Relaxed surfaces of Mo4As3 (C2/m)

Miller indices refer to the conventional cell with roughly a = 14.2 Å, b = 3.4 Å, c = 9.7 Å, beta = 100.5°. A slab's termination, or an adsorbate's site, needn't be the most stable one. Unless it was free, the lattice is the bulk crystal's, which may come from another functional.

A (001) slab (24 As and 32 Mo atoms), relaxed in r2SCAN with the first 28 atoms held:
56
Lattice="6.5695 0 0 -1.6424 7.2539 0 0 0 32.1847" pbc="T T F"
Mo 1.642 1.178 11.652
Mo 4.927 1.178 11.652
As 1.642 6.439 11.822
As 4.927 6.439 11.822
Mo 1.642 4.178 12.886
Mo 4.927 4.178 12.886
As 1.642 1.954 14.033
As 4.927 1.954 14.033
Mo 0 0 14.223
Mo 3.285 0 14.223
As 0 5.3 14.413
As 3.285 5.3 14.413
Mo 0 3.076 15.56
Mo 3.285 3.076 15.56
As 0 0.815 16.625
As 3.285 0.815 16.625
Mo 0 6.076 16.794
Mo 3.285 6.076 16.794
As 1.642 4.252 17.411
As 4.927 4.252 17.411
Mo 1.642 1.864 18.249
Mo 4.927 1.864 18.249
Mo 1.642 6.83 18.89
Mo 4.927 6.83 18.89
Mo 0 4.543 19.532
Mo 3.285 4.543 19.532
As 0 2.155 20.37
As 3.285 2.155 20.37
As 0 1.775 7.134
As 3.285 1.775 7.134
Mo 0 6.982 7.729
Mo 3.285 6.982 7.729
As 1.642 5.033 8.054
As 4.927 5.033 8.054
Mo 1.642 2.649 8.945
Mo 4.927 2.649 8.945
Mo 0 0.536 9.48
Mo 3.285 0.536 9.48
Mo 0 5.347 10.169
Mo 3.285 5.347 10.169
As 0 3.005 11.056
As 3.285 3.005 11.056
Mo 1.642 0.353 21.013
Mo 4.927 0.353 21.013
As 1.642 5.577 21.208
As 4.927 5.577 21.208
Mo 1.643 3.273 22.173
Mo 4.928 3.273 22.173
Mo 1.641 6.382 23.526
Mo 4.926 6.382 23.526
As 1.641 1.079 23.584
As 4.926 1.079 23.584
Mo 0 3.172 23.979
Mo 3.285 3.172 23.979
As -0.001 5.36 25.174
As 3.283 5.36 25.174
